Relaxed point defects in TiGeSi (C2/c)

Each is one defect in a periodic cell, named by the atoms that it adds and removes. Nearby atoms may have rearranged, and its site needn't be the most stable one. Unless it was free, the lattice is the bulk crystal's, which may come from another functional.

One interstitial S atom (Ge24SSi24Ti24), relaxed in r2SCAN with the lattice free:
73
Lattice="2.4951 8.5337 4.3143 2.46 -8.5544 4.3742 14.7449 0.0307 -0.0163" pbc="T T T"
S 11.752 0.388 0.381
Ge 9.02 -1.887 0.977
Si 1.829 -0.299 1.044
Ti 4.314 1.05 1.045
Ti 9.336 1.045 1.038
Ti 14.091 1.103 0.977
Ge 4.311 -1.762 1.066
Ge 14.107 -1.718 1.071
Si 6.776 -0.288 1.057
Si 11.069 -1.008 1.756
Ge 10.389 6.024 3.142
Ti 10.462 -5.367 3.235
Ti 5.537 -5.308 3.249
Ti 15.381 -5.26 3.208
Si 3.094 -3.939 3.231
Ge 5.559 -2.5 3.236
Ge 15.405 -2.448 3.218
Ti 3.088 -1.028 3.202
Ti 8.021 -1.05 3.241
Si 5.579 0.334 3.195
Si 15.36 0.348 3.182
Ge 12.886 1.739 3.192
Ge 3.104 1.773 3.198
Ge 8.004 1.782 3.196
Ti 5.565 3.231 3.206
Ti 10.458 3.223 3.226
Ti 15.377 3.266 3.187
Si 3.095 4.592 3.207
Si 7.999 4.571 3.224
Si 12.92 4.587 3.179
Ge 5.546 6.057 3.231
Ge 15.38 6.087 3.219
Si 7.962 -4.027 3.26
Si 12.96 -3.914 3.266
Ge 10.388 -2.742 3.333
Ti 12.981 -1.078 3.351
Si 10.411 0.479 3.419
Si 4.439 -0.39 5.269
Ti 16.62 1.11 5.304
Ge 14.12 2.487 5.304
Si 16.635 4.012 5.344
Ge 4.328 -6.028 5.423
Ge 9.233 -6.05 5.406
Ge 14.204 -5.741 5.448
Si 6.766 -4.59 5.43
Si 11.69 -4.571 5.42
Si 16.641 -4.494 5.386
Ti 4.326 -3.216 5.412
Ti 14.17 -3.072 5.399
Ge 6.802 -1.789 5.407
Ge 11.642 -1.728 5.407
Ge 16.648 -1.713 5.387
Si 9.218 -0.334 5.44
Si 14.191 -0.265 5.423
Ti 6.804 1.043 5.384
Ge 4.346 2.519 5.359
Ge 9.227 2.489 5.396
Si 11.696 3.942 5.385
Si 6.794 3.968 5.383
Ti 14.162 5.199 5.393
Ti 4.324 5.326 5.382
Ti 9.247 5.29 5.38
Ti 9.207 -3.251 5.46
Ti 11.739 1.059 5.466
Si 18.089 0.445 7.244
Ge 15.398 1.99 7.428
Ti 5.54 -1.043 7.564
Ti 10.473 -1.048 7.597
Ti 15.428 -1.029 7.572
Si 8.004 0.297 7.582
Si 12.983 0.304 7.598
Ge 5.621 1.831 7.559
Ge 10.468 1.756 7.573
